Relaxed point defects in Ni2AlTaO6 (R3)

Each is one defect in a periodic cell, named by the atoms that it adds and removes. Nearby atoms may have rearranged, and its site needn't be the most stable one. Unless it was free, the lattice is the bulk crystal's, which may come from another functional.

One O vacancy (Al8Ni16O47Ta8), relaxed in r2SCAN+U:
79
Lattice="5.0348 -8.7205 0 -10.0695 0 0 5.0348 -2.9068 -9.1994" pbc="T T T"
Ni 5.12 -8.787 -8.902
Ni -0.005 -8.727 -8.935
Ni -2.515 -4.357 -8.935
Ni 2.518 -4.348 -8.922
O 0.972 -10.288 -8.014
O -1.82 -8.756 -7.99
O 3.226 -8.78 -8.001
O 0.879 -7.114 -8.002
O 5.909 -7.106 -8.017
O -1.555 -5.922 -8.004
O 3.477 -5.924 -8.008
O -4.349 -4.412 -8.009
O 0.681 -4.41 -7.998
O -1.62 -2.745 -8.006
O 3.387 -2.749 -7.996
Al -2.529 -7.258 -7.167
Al 2.532 -7.273 -7.168
Al -5.029 -2.91 -7.171
Al -0.021 -2.952 -7.107
Ta 2.515 -10.169 -6.664
Ta 7.572 -10.162 -6.653
Ta 0.003 -5.838 -6.659
Ta 5.032 -5.814 -6.665
O -0.754 -10.347 -5.857
O 6.781 -8.601 -5.878
O 1.486 -2.847 -5.867
O 4.256 -10.347 -5.842
O 1.797 -8.589 -5.833
O -1.024 -7.239 -5.827
O 4.02 -7.23 -5.835
O -3.303 -5.988 -5.835
O 1.736 -5.979 -5.832
O -0.717 -4.244 -5.824
O 4.314 -4.231 -5.833
O -3.519 -2.879 -5.839
Ni 2.516 -4.354 -4.856
Ni 0.001 -8.721 -4.844
Ni 5.023 -8.722 -4.841
Ni -2.518 -4.366 -4.847
Ni -2.527 -7.265 -4.321
Ni 2.516 -7.262 -4.322
Ni -5.028 -2.91 -4.329
Ni -0.004 -2.9 -4.307
O -1.562 -8.826 -3.412
O 3.471 -8.826 -3.397
O -4.358 -7.317 -3.406
O 0.68 -7.314 -3.404
O -1.648 -5.657 -3.404
O 3.393 -5.648 -3.409
O -4.074 -4.471 -3.407
O 0.962 -4.464 -3.414
O -1.838 -2.956 -3.406
O -6.874 -2.949 -3.42
O -4.159 -1.29 -3.402
O 0.865 -1.287 -3.405
Al -5.035 -5.813 -2.565
Al -0.001 -5.805 -2.559
Al -2.516 -1.454 -2.558
Al -7.561 -1.444 -2.57
Ta 0.006 -8.718 -2.054
Ta -2.516 -4.359 -2.052
Ta 2.523 -4.353 -2.063
Ta 5.02 -8.704 -2.039
O -3.303 -8.881 -1.236
O 1.715 -8.879 -1.204
O -0.711 -7.132 -1.221
O 4.308 -7.131 -1.224
O -3.529 -5.778 -1.231
O 1.504 -5.762 -1.244
O -5.815 -4.52 -1.235
O -0.785 -4.528 -1.245
O -3.242 -2.771 -1.233
O 1.795 -2.769 -1.24
O -6.052 -1.416 -1.239
O -1.019 -1.419 -1.232
Ni -2.504 -7.262 -0.253
Ni -5.035 -2.9 -0.253
Ni -0.002 -2.918 -0.258
Ni 2.419 -7.228 -0.147
